Relaxed surfaces of TiSi3Ru4 (I41/amd)

Miller indices refer to the conventional cell with roughly a = 5.9 Å, c = 11.7 Å. A slab's termination, or an adsorbate's site, needn't be the most stable one. Unless it was free, the lattice is the bulk crystal's, which may come from another functional.

A (110) slab (24 Ru, 18 Si and 6 Ti atoms), relaxed in r2SCAN:
48
Lattice="7.2122 0 0 -2.4112 6.7972 0 0 0 25.1876" pbc="T T F"
Si 4.671 1.755 7.348
Ti 2.401 3.399 7.333
Si 0.13 5.042 7.348
Si 0 0 7.425
Ru 2.365 0.759 7.434
Ru 2.436 6.038 7.434
Ru -0.074 2.521 7.528
Ru 4.875 4.276 7.528
Ti 3.606 0 9.441
Si 1.239 1.638 9.409
Si 3.563 5.159 9.409
Ru 6.022 0.892 9.508
Ru 3.599 2.592 9.52
Si -1.206 3.399 9.465
Ru 1.202 4.205 9.52
Ru -1.22 5.905 9.508
Ru 0.03 2.597 11.505
Ru 4.771 4.2 11.505
Ti 0 0 11.565
Ru 2.425 0.893 11.605
Si 4.853 1.652 11.562
Si 2.401 3.399 11.555
Si -0.052 5.145 11.562
Ru 2.376 5.904 11.605
Si 3.606 0 13.632
Si 1.154 1.747 13.625
Ru 3.582 2.505 13.582
Ti -1.206 3.399 13.623
Ru 1.219 4.292 13.582
Si 3.647 5.051 13.625
Ru 5.977 0.802 13.683
Ru -1.176 5.995 13.683
Si 0 0 15.722
Ru 2.408 0.807 15.667
Ru -0.015 2.506 15.68
Ti 2.401 3.399 15.747
Ru 4.816 4.291 15.68
Ru 2.393 5.991 15.667
Si 4.768 1.76 15.779
Si 0.033 5.037 15.779
Ru 6.081 0.878 17.66
Ru -1.28 5.92 17.66
Si 1.335 1.644 17.84
Ru 3.642 2.64 17.754
Si -1.206 3.399 17.762
Ru 1.159 4.158 17.754
Si 3.466 5.154 17.84
Ti 3.606 0 17.854

A (102) slab (40 Ru, 30 Si and 10 Ti atoms), relaxed in r2SCAN:
80
Lattice="5.8844 0 0 0 16.6529 0 0 0 23.1118" pbc="T T F"
Si 0 2.002 7.201
Ti 2.942 2.075 7.283
Ti 2.942 6.207 7.304
Si 0 6.369 7.31
Ru 1.473 8.442 7.435
Ru 4.412 8.442 7.435
Si 2.942 10.424 7.365
Si 2.942 14.601 7.414
Ru 1.36 4.156 7.497
Ru 4.524 4.156 7.497
Si 0 10.48 7.514
Ru 1.539 12.502 7.496
Ru 4.345 12.502 7.496
Si 0 14.487 7.452
Ru 1.426 16.564 7.518
Ru 4.459 16.564 7.518
Si 2.942 4.09 9.332
Ru 1.421 2.052 9.442
Ru 4.464 2.052 9.442
Ti 0 8.341 9.442
Si 2.942 8.301 9.372
Si 2.942 0.022 9.452
Si 0 4.164 9.473
Ru 1.488 6.234 9.477
Ru 4.396 6.234 9.477
Ti 0 12.483 9.494
Si 2.942 12.554 9.525
Ru 1.474 14.59 9.528
Ru 4.41 14.59 9.528
Si 0 16.628 9.478
Ru 1.544 10.438 9.566
Ru 4.341 10.438 9.566
Ru 1.475 4.221 11.436
Ru 4.409 4.221 11.436
Ti 2.942 2.08 11.487
Si 2.942 6.26 11.49
Si 0 10.348 11.535
Ru 1.405 0.007 11.556
Ru 4.48 0.007 11.556
Si 0 2.151 11.56
Si 0 6.319 11.577
Ru 1.538 8.333 11.556
Ru 4.347 8.333 11.556
Si 2.942 10.407 11.622
Si 0 14.515 11.552
Ti 2.942 14.587 11.625
Ru 1.475 12.446 11.676
Ru 4.409 12.446 11.676
Ru 1.544 6.228 13.546
Ru 4.341 6.228 13.546
Si 0 0.039 13.634
Ru 1.474 2.076 13.584
Ru 4.41 2.076 13.584
Si 2.942 4.112 13.587
Ti 0 4.184 13.618
Ru 1.488 10.433 13.635
Ru 4.396 10.433 13.635
Si 0 12.503 13.639
Ti 0 8.326 13.67
Si 2.942 8.365 13.74
Ru 1.421 14.615 13.67
Ru 4.464 14.615 13.67
Si 2.942 16.645 13.66
Si 2.942 12.577 13.78
Ru 1.426 0.103 15.594
Ru 4.459 0.103 15.594
Ru 1.539 4.164 15.615
Ru 4.345 4.164 15.615
Si 0 6.186 15.598
Ru 1.36 12.511 15.614
Ru 4.524 12.511 15.614
Si 2.942 2.065 15.698
Si 0 2.18 15.659
Si 2.942 6.242 15.747
Ru 1.473 8.225 15.677
Ru 4.412 8.225 15.677
Si 0 10.298 15.802
Ti 2.942 10.46 15.807
Ti 2.942 14.591 15.829
Si 0 14.665 15.91

A (103) slab (32 Ru, 24 Si and 8 Ti atoms), relaxed in r2SCAN with the first 22 atoms held:
64
Lattice="5.8844 0 0 -2.9422 10.6119 0 0 0 27.7212" pbc="T T F"
Ru -1.471 6.084 11.83
Ru 1.471 6.084 11.83
Si 0 8.145 12.159
Ti 2.942 8.176 12.205
Ru -1.411 10.217 12.613
Ru 1.411 10.217 12.613
Ti 0 1.646 13.021
Si 2.942 1.676 13.067
Ru 1.471 3.737 13.396
Ru 4.413 3.737 13.396
Si 0 5.728 13.838
Si 2.942 5.758 13.883
Ru -1.411 7.769 14.246
Ru 1.411 7.769 14.246
Si 2.942 9.78 14.609
Si 0 9.811 14.655
Ru 1.471 1.19 15.096
Ru 4.413 1.19 15.096
Si 0 3.251 15.426
Ti 2.942 3.281 15.471
Ru -1.411 5.322 15.88
Ru 1.411 5.322 15.88
Si 0 5.146 7.565
Ru -1.536 7.06 7.834
Ru 1.536 7.06 7.834
Si 0 8.916 8.077
Si 2.942 9.112 8.183
Ru 1.541 0.346 8.653
Ru 4.344 0.346 8.653
Ti 0 2.429 8.778
Si 2.942 2.443 8.794
Ru 1.531 4.466 9.354
Ru 4.353 4.466 9.354
Ti 0 6.588 9.741
Si 2.942 6.556 9.747
Ru -1.476 8.631 10.211
Ru 1.476 8.631 10.211
Si 2.942 0 10.585
Si 0 0.07 10.556
Ru 1.52 2.065 10.973
Ru 4.365 2.065 10.973
Si 0 4.051 11.239
Si 2.942 4.088 11.381
Ti 2.942 7.376 16.338
Si 0 7.425 16.354
Ru -1.449 9.444 16.653
Ru 1.449 9.444 16.653
Si 0 0.846 17.062
Si 2.942 0.903 17.209
Ru 1.418 2.883 17.47
Ru 4.466 2.883 17.47
Si 2.942 4.833 17.895
Si 0 5.006 17.93
Ru -1.476 6.971 18.355
Ru 1.476 6.971 18.355
Si 2.942 9.001 18.748
Ti 0 9.051 18.846
Ru 1.373 0.461 19.001
Ru 4.512 0.461 19.001
Ti 2.942 2.47 19.632
Si 0 2.391 19.725
Ru 1.399 4.473 19.779
Ru 4.485 4.473 19.779
Si 2.942 6.265 20.133

A (112) slab (32 Ru, 24 Si and 8 Ti atoms), relaxed in r2SCAN:
64
Lattice="7.2122 0 0 0 8.3218 0 0 0 28.2318" pbc="T T F"
Si 5.028 0.326 7.556
Si 1.422 1.755 7.556
Ru 6.351 2.258 8.245
Ru 2.745 8.145 8.245
Ru 1.975 3.919 8.357
Ru 5.581 6.483 8.357
Si 6.947 4.565 8.847
Si 3.341 5.837 8.847
Ti 3.644 2.096 8.948
Ti 0.038 8.307 8.948
Ru 4.784 4.172 9.811
Ru 1.177 6.23 9.811
Ru 4.849 0.09 10.077
Ru 1.243 1.99 10.077
Si 5.982 2.106 10.679
Si 2.428 4.15 10.738
Si 6.034 6.252 10.738
Si 2.376 8.296 10.679
Ru 0.021 4.089 11.502
Ru 3.627 6.313 11.502
Ru 7.187 0.018 11.651
Ru 3.581 2.063 11.651
Ti 4.796 4.153 12.371
Ti 1.19 6.249 12.371
Si 4.824 0.031 12.48
Si 1.218 2.05 12.48
Ru 2.46 0.026 13.254
Ru 6.066 2.054 13.254
Ru 2.36 4.132 13.297
Ru 5.966 6.271 13.297
Si 7.155 4.161 14.052
Si 3.549 6.241 14.052
Si 0.068 0 14.179
Si 3.674 2.08 14.179
Ru 1.256 2.11 14.935
Ru 4.863 8.292 14.935
Ru 4.763 4.187 14.978
Ru 1.157 6.215 14.978
Si 2.399 4.192 15.752
Si 6.005 6.211 15.752
Ti 6.033 2.088 15.861
Ti 2.427 8.314 15.861
Ru 0.036 4.178 16.581
Ru 3.642 6.224 16.581
Ru 3.596 2.152 16.73
Ru 7.202 8.25 16.73
Si 1.189 2.091 17.493
Si 4.795 8.311 17.493
Si 4.847 4.135 17.552
Si 1.241 6.267 17.552
Ru 2.374 4.251 18.155
Ru 5.98 6.151 18.155
Ru 2.439 0.011 18.421
Ru 6.046 2.07 18.421
Ti 7.185 4.146 19.284
Ti 3.579 6.257 19.284
Si 0.275 0.404 19.385
Si 3.882 1.676 19.385
Ru 1.642 2.322 19.875
Ru 5.248 8.08 19.875
Ru 4.478 3.984 19.987
Ru 0.872 6.419 19.987
Si 2.195 4.486 20.676
Si 5.801 5.916 20.676
